Relaxed point defects in Th7Co4Si9 (P-6)

Each is one defect in a periodic cell, named by the atoms that it adds and removes. Nearby atoms may have rearranged, and its site needn't be the most stable one. Unless it was free, the lattice is the bulk crystal's, which may come from another functional.

One interstitial He atom (Co12HeSi27Th21, net moment 0.1 μB), relaxed in r2SCAN with the lattice free:
61
Lattice="5.3668 9.2955 0 5.3668 -9.2955 0 0 0 -12.3014" pbc="T T T"
Th 6.899 -4.895 -10.266
Th 3.044 -3.528 -10.266
Th 6.156 -0.873 -10.266
He 0 0 -10.262
Th 2.393 0.55 -10.266
Th 9.06 1.797 -10.266
Th 5.367 3.098 -10.265
Th 4.647 6.948 -10.266
Si 6.067 -7.121 -8.212
Si 4.598 -5.236 -8.216
Co 5.367 -3.098 -8.201
Si 7.602 -2.696 -8.216
Si 1.533 -1.693 -8.212
Si 3.9 -1.364 -8.216
Si 8.501 -0.481 -8.212
Si 4.632 0.968 -8.215
Co 6.959 1.253 -8.202
Co 2.972 2.642 -8.202
Si 7.579 3.527 -8.215
Si 3.889 4.8 -8.215
Co 6.169 5.401 -8.202
Th 6.897 -4.89 -6.163
Th 3.05 -3.528 -6.163
Th 6.153 -0.878 -6.163
Th 2.334 0.535 -6.168
Th 9.103 1.753 -6.168
Th 5.367 3.098 -6.159
Th 4.663 7.007 -6.168
Si 6.061 -7.13 -4.115
Si 4.599 -5.244 -4.115
Co 5.367 -3.098 -4.114
Si 7.608 -2.691 -4.115
Si 1.528 -1.684 -4.115
Si 3.893 -1.361 -4.115
Si 8.511 -0.481 -4.115
Si 4.615 0.965 -4.115
Co 6.951 1.24 -4.115
Co 2.965 2.656 -4.115
Si 7.59 3.514 -4.115
Si 3.895 4.816 -4.115
Co 6.184 5.4 -4.115
Th 6.897 -4.89 -2.067
Th 3.05 -3.528 -2.067
Th 6.153 -0.878 -2.067
Th 2.334 0.535 -2.062
Th 9.103 1.754 -2.062
Th 5.367 3.098 -2.069
Th 4.663 7.006 -2.062
Si 6.067 -7.122 -0.017
Si 4.598 -5.236 -0.014
Co 5.367 -3.098 -0.028
Si 7.602 -2.696 -0.014
Si 1.533 -1.693 -0.017
Si 3.9 -1.364 -0.014
Si 8.501 -0.481 -0.017
Si 4.632 0.968 -0.014
Co 6.96 1.253 -0.029
Co 2.972 2.642 -0.029
Si 7.579 3.527 -0.014
Si 3.889 4.8 -0.014
Co 6.169 5.401 -0.029
